Relaxed crystal structures

Y2Ni2O7 (Fd-3m), relaxed in r2SCAN+U+rVV10:
{"group": "Fd-3m", "origin": 2, "cell": {"a": 9.785}, "sites": [["Y", "16c", 0, 0, 0], ["Ni", "16d", 0.5, 0.5, 0.5], ["O", "8a", 0.125, 0.125, 0.125], ["O", "48f", 0.4217, 0.125, 0.125]]}

NaNi2AlO6 (C2/m), relaxed in r2SCAN+U+rVV10:
{"group": "C2/m", "cell": {"a": 4.81, "b": 8.28, "c": 5.752, "beta": 104.88}, "sites": [["Na", "2c", 0, 0, 0.5], ["Al", "2b", 0, 0.5, 0], ["Ni", "4g", 0, 0.1673, 0], ["O", "4i", 0.2138, 0, 0.175], ["O", "8j", 0.2237, 0.3325, 0.1746]]}

NiV2O6 (C2/m), relaxed in r2SCAN+U+rVV10:
{"group": "C2/m", "cell": {"a": 9.219, "b": 3.436, "c": 6.582, "beta": 113.04}, "sites": [["Ni", "2a", 0, 0, 0], ["V", "4i", 0.3111, 0.5, 0.345], ["O", "4i", 0.1524, 0.5, 0.1069], ["O", "4i", 0.469, 0.5, 0.2795], ["O", "4i", 0.1887, 0.5, 0.5613]]}

NaNi2CoO6 (C2/m), relaxed in r2SCAN+U+rVV10:
{"group": "C2/m", "cell": {"a": 4.799, "b": 8.305, "c": 5.749, "beta": 106.42}, "sites": [["Na", "2c", 0, 0, 0.5], ["Co", "2b", 0, 0.5, 0], ["Ni", "4g", 0, 0.1673, 0], ["O", "4i", 0.2198, 0, 0.1756], ["O", "8j", 0.2293, 0.3319, 0.1759]]}

NaNi2AlO6 (Pmm2), relaxed in r2SCAN+U+rVV10:
{"group": "Pmm2", "cell": {"a": 8.314, "b": 11.118, "c": 4.798}, "sites": [["Na", "1a", 0, 0, 0.03], ["Na", "2e", 0.3161, 0, 0.6381], ["Na", "1b", 0, 0.5, 0.348], ["Al", "2g", 0, 0.2547, -0.0118], ["Al", "2h", 0.5, 0.2575, 0.4887], ["Ni", "4i", 0.3336, 0.2487, -0.0097], ["Ni", "4i", 0.1669, 0.2481, 0.4899], ["O", "2g", 0, 0.1616, 0.3221], ["O", "4i", 0.333, 0.1623, 0.3255], ["O", "2h", 0.5, 0.1614, 0.8215], ["O", "4i", 0.1662, 0.1599, 0.8237], ["O", "2g", 0, 0.3363, 0.6491], ["O", "4i", 0.3277, 0.3355, 0.662], ["O", "2h", 0.5, 0.3358, 0.1443], ["O", "4i", 0.1694, 0.3363, 0.1624]]}

NaNi2AlO6 (Cmcm), relaxed in r2SCAN+U+rVV10:
{"group": "Cmcm", "cell": {"a": 8.278, "b": 4.808, "c": 11.179}, "sites": [["Na", "4c", 0, 0.6517, 0.25], ["Al", "4a", 0, 0, 0], ["Ni", "8e", 0.3328, 0, 0], ["O", "8f", 0, 0.34, 0.087], ["O", "16h", 0.3325, 0.3299, 0.0869]]}

NaNi2GaO6 (Pmm2), relaxed in r2SCAN+U+rVV10:
{"group": "Pmm2", "cell": {"a": 8.441, "b": 11.105, "c": 4.873}, "sites": [["Na", "1a", 0, 0, 0.03], ["Na", "2e", 0.3193, 0, 0.6359], ["Na", "1b", 0, 0.5, 0.3469], ["Ga", "2g", 0, 0.2573, -0.0095], ["Ga", "2h", 0.5, 0.2633, 0.4906], ["Ni", "4i", 0.3335, 0.2477, -0.0075], ["Ni", "4i", 0.1668, 0.247, 0.4921], ["O", "2g", 0, 0.1595, 0.3339], ["O", "4i", 0.3285, 0.161, 0.3232], ["O", "2h", 0.5, 0.1601, 0.8331], ["O", "4i", 0.1713, 0.158, 0.8211], ["O", "2g", 0, 0.3367, 0.6391], ["O", "4i", 0.3208, 0.3365, 0.6709], ["O", "2h", 0.5, 0.337, 0.1327], ["O", "4i", 0.1755, 0.3373, 0.1715]]}

NaNi2AlO6 (P1), relaxed in r2SCAN+U+rVV10:
{"group": "P1", "cell": {"a": 4.796, "b": 8.32, "c": 11.177, "alpha": 82.69, "beta": 86.39, "gamma": 89.99}, "sites": [["Na", "1a", 0, 0, 0], ["Na", "1a", 0.0044, 0.6327, 0.9989], ["Na", "1a", 0.2233, 0.2327, 0.4983], ["Na", "1a", 0.6131, 0.3187, 0.998], ["Ni", "1a", 0.1144, 0.108, 0.2483], ["Ni", "1a", 0.1145, 0.4419, 0.2483], ["Ni", "1a", 0.1905, 0.1939, 0.7526], ["Ni", "1a", 0.1922, 0.5279, 0.7477], ["Ni", "1a", 0.614, 0.6084, 0.2491], ["Ni", "1a", 0.6139, 0.9411, 0.2492], ["Ni", "1a", 0.6894, 0.0268, 0.7514], ["Ni", "1a", 0.6906, 0.6941, 0.7501], ["Al", "1a", 0.1142, 0.7732, 0.2584], ["Al", "1a", 0.1927, 0.861, 0.743], ["Al", "1a", 0.6152, 0.2738, 0.2545], ["Al", "1a", 0.6928, 0.3636, 0.7396], ["O", "1a", 0.031, 0.7048, 0.6623], ["O", "1a", 0.0333, 0.0476, 0.6636], ["O", "1a", 0.0467, 0.3728, 0.6606], ["O", "1a", 0.295, 0.2898, 0.1611], ["O", "1a", 0.2914, 0.9564, 0.1624], ["O", "1a", 0.2915, 0.6229, 0.1623], ["O", "1a", 0.3471, 0.347, 0.8357], ["O", "1a", 0.3416, 0.677, 0.8364], ["O", "1a", 0.3441, 0.0122, 0.8387], ["O", "1a", 0.4289, 0.0905, 0.3369], ["O", "1a", 0.4292, 0.429, 0.3369], ["O", "1a", 0.4473, 0.7598, 0.3368], ["O", "1a", 0.5297, 0.2037, 0.6619], ["O", "1a", 0.533, 0.5489, 0.6609], ["O", "1a", 0.5476, 0.8767, 0.6636], ["O", "1a", 0.7956, 0.7897, 0.1617], ["O", "1a", 0.7935, 0.1236, 0.1597], ["O", "1a", 0.7937, 0.4565, 0.1596], ["O", "1a", 0.8474, 0.8462, 0.8391], ["O", "1a", 0.8428, 0.1808, 0.8391], ["O", "1a", 0.8444, 0.5112, 0.8369], ["O", "1a", 0.9295, 0.5872, 0.3364], ["O", "1a", 0.9297, 0.9325, 0.3364], ["O", "1a", 0.942, 0.2599, 0.3366]]}

AgNi2CoO6 (C2/m), relaxed in r2SCAN+U+rVV10:
{"group": "C2/m", "cell": {"a": 4.809, "b": 8.334, "c": 5.84, "beta": 108.76}, "sites": [["Ag", "2c", 0, 0, 0.5], ["Co", "2b", 0, 0.5, 0], ["Ni", "4g", 0, 0.1673, 0], ["O", "4i", 0.2286, 0, 0.1769], ["O", "8j", 0.2396, 0.3328, 0.176]]}

NaNi2AlO6 (Cc), relaxed in r2SCAN+U+rVV10:
{"group": "Cc", "cell": {"a": 4.789, "b": 8.309, "c": 11.621, "beta": 105.36}, "sites": [["Na", "4a", 0.1667, 0.3313, 0.251], ["Al", "4a", 0.0069, -0.0038, 0.0018], ["Ni", "4a", 0.0035, 0.3304, -0.0029], ["Ni", "4a", 0.0048, 0.6635, 0.0006], ["O", "4a", 0.4001, -0.0049, 0.0864], ["O", "4a", 0.3878, 0.3282, 0.0864], ["O", "4a", 0.3932, 0.6681, 0.0863], ["O", "4a", 0.6141, -0.0005, 0.913], ["O", "4a", 0.6154, 0.3272, 0.9127], ["O", "4a", 0.6167, 0.6641, 0.9129]]}

NaNi2AlO6 (Pnma), relaxed in r2SCAN+U+rVV10:
{"group": "Pnma", "cell": {"a": 8.571, "b": 8.352, "c": 10.132}, "sites": [["Na", "8d", 0.7627, 0.5709, 0.6656], ["Al", "4c", 0.4112, 0.25, 0.1004], ["Ni", "8d", 0.4164, 0.5838, 0.0986], ["Al", "4c", 0.4396, 0.25, 0.6225], ["Ni", "8d", 0.4443, 0.5836, 0.6095], ["O", "4c", 0.1964, 0.25, 0.1471], ["O", "8d", 0.1983, 0.582, 0.1499], ["O", "4c", 0.1163, 0.25, 0.4807], ["O", "8d", 0.1133, 0.5815, 0.4779], ["O", "4c", 0.5375, 0.25, 0.7877], ["O", "8d", 0.5309, 0.5855, 0.7867], ["O", "4c", 0.4198, 0.25, 0.4302], ["O", "8d", 0.4188, 0.5805, 0.4294]]}

NaNi2ScO6 (C2/m), relaxed in r2SCAN+U+rVV10:
{"group": "C2/m", "cell": {"a": 5.022, "b": 8.537, "c": 5.817, "beta": 105.11}, "sites": [["Na", "2c", 0, 0, 0.5], ["Sc", "2b", 0, 0.5, 0], ["Ni", "4g", 0, 0.1677, 0], ["O", "4i", 0.19, 0, 0.1787], ["O", "8j", 0.2402, 0.3197, 0.1808]]}

NaNi2ScO6 (Cc), relaxed in r2SCAN+U+rVV10:
{"group": "Cc", "cell": {"a": 4.968, "b": 8.633, "c": 11.714, "beta": 106.26}, "sites": [["Na", "4a", 0.1667, 0.3332, 0.251], ["Sc", "4a", 0.0096, -0.0015, 0.0083], ["Ni", "4a", -0.0007, 0.3337, -0.0059], ["Ni", "4a", 0.0002, 0.6666, -0.0025], ["O", "4a", 0.4338, -0.0014, 0.0879], ["O", "4a", 0.3711, 0.3148, 0.0878], ["O", "4a", 0.3768, 0.6873, 0.0869], ["O", "4a", 0.5879, 0.0034, 0.9082], ["O", "4a", 0.6181, 0.3209, 0.9079], ["O", "4a", 0.6178, 0.6771, 0.9083]]}
